Relaxed structures: RbK2H2F

One point defect at a time was put into RbK2H2F: H vacancy; F vacancy; Rb-on-K antisite. The perfect cell has 30 atoms. Its lattice was held, and the atoms relaxed.

RbK2H2F (I4/mmm), relaxed in r2SCAN (VASP):
{"group": "I4/mmm", "cell": {"a": 3.988, "c": 16.863}, "sites": [["F", "2b", 0, 0, 0.5], ["H", "4e", 0, 0, 0.1699], ["K", "4e", 0, 0, 0.3359], ["Rb", "2a", 0, 0, 0]]}

A neutral H vacancy in RbK2H2F (I4/mmm), 30-atom cell, spin-polarized, relaxed in r2SCAN (VASP):
{"group": "I4", "cell": {"a": 8.917, "c": 16.863}, "sites": [["F", "2a", 0, 0, 0.3011], ["F", "8c", 0.1007, 0.3016, 0.7993], ["H", "2a", 0, 0, 0.629], ["H", "8c", 0.0999, 0.2987, 0.4699], ["H", "8c", 0.1005, 0.3015, 0.1306], ["K", "2a", 0, 0, 0.1412], ["K", "2a", 0, 0, 0.4641], ["K", "8c", 0.102, 0.3007, 0.6356], ["K", "8c", 0.104, 0.3088, 0.9639], ["Rb", "2a", 0, 0, 0.7969], ["Rb", "8c", 0.1017, 0.3009, 0.3001]]}

A neutral H vacancy in RbK2H2F (I4/mmm), 30-atom cell, spin-polarized, relaxed in PBEsol (VASP):
{"group": "I4", "cell": {"a": 8.854, "c": 16.755}, "sites": [["F", "2a", 0, 0, 0.301], ["F", "8c", 0.1007, 0.3015, 0.7994], ["H", "2a", 0, 0, 0.6291], ["H", "8c", 0.1, 0.2987, 0.4698], ["H", "8c", 0.1005, 0.3014, 0.1308], ["K", "2a", 0, 0, 0.1413], ["K", "2a", 0, 0, 0.4645], ["K", "8c", 0.1024, 0.3008, 0.635], ["K", "8c", 0.1044, 0.3095, 0.9644], ["Rb", "2a", 0, 0, 0.7968], ["Rb", "8c", 0.1019, 0.3011, 0.3001]]}

A neutral F vacancy in RbK2H2F (I4/mmm), 30-atom cell, spin-polarized, relaxed in r2SCAN (VASP):
{"group": "I4/m", "cell": {"a": 8.917, "c": 16.863}, "sites": [["F", "8h", 0.1024, 0.2992, 0.5], ["H", "4e", 0, 0, 0.334], ["H", "16i", 0.1016, 0.3024, 0.1715], ["K", "4e", 0, 0, 0.1772], ["K", "16i", 0.1035, 0.3026, 0.3366], ["Rb", "2b", 0, 0, 0.5], ["Rb", "8h", 0.1042, 0.3099, 0]]}

A neutral F vacancy in RbK2H2F (I4/mmm), 30-atom cell, spin-polarized, relaxed in PBEsol (VASP):
{"group": "I4/m", "cell": {"a": 8.854, "c": 16.755}, "sites": [["F", "8h", 0.1023, 0.2993, 0.5], ["H", "4e", 0, 0, 0.3341], ["H", "16i", 0.1016, 0.3024, 0.1713], ["K", "4e", 0, 0, 0.1777], ["K", "16i", 0.1037, 0.3027, 0.3361], ["Rb", "2b", 0, 0, 0.5], ["Rb", "8h", 0.1043, 0.3096, 0]]}

A neutral Rb-on-K antisite in RbK2H2F (I4/mmm), 30-atom cell, relaxed in r2SCAN (VASP):
{"group": "I4", "cell": {"a": 8.917, "c": 16.863}, "sites": [["F", "2a", 0, 0, 0.3049], ["F", "8c", 0.1009, 0.3006, 0.8], ["H", "2a", 0, 0, 0.6298], ["H", "2a", 0, 0, 0.9661], ["H", "8c", 0.1014, 0.3008, 0.4699], ["H", "8c", 0.1029, 0.3073, 0.13], ["K", "2a", 0, 0, 0.4652], ["K", "8c", 0.0998, 0.2994, 0.6358], ["K", "8c", 0.1007, 0.3012, 0.9636], ["Rb", "2a", 0, 0, 0.1365], ["Rb", "2a", 0, 0, 0.7988], ["Rb", "8c", 0.1005, 0.301, 0.3005]]}

A neutral Rb-on-K antisite in RbK2H2F (I4/mmm), 30-atom cell, relaxed in PBEsol (VASP):
{"group": "I4", "cell": {"a": 8.854, "c": 16.755}, "sites": [["F", "2a", 0, 0, 0.3047], ["F", "8c", 0.1009, 0.3005, 0.7999], ["H", "2a", 0, 0, 0.63], ["H", "2a", 0, 0, 0.9661], ["H", "8c", 0.1013, 0.3009, 0.4697], ["H", "8c", 0.1028, 0.3068, 0.1301], ["K", "2a", 0, 0, 0.4655], ["K", "8c", 0.0996, 0.2995, 0.6353], ["K", "8c", 0.1007, 0.3011, 0.9641], ["Rb", "2a", 0, 0, 0.1361], ["Rb", "2a", 0, 0, 0.799], ["Rb", "8c", 0.1006, 0.301, 0.3004]]}
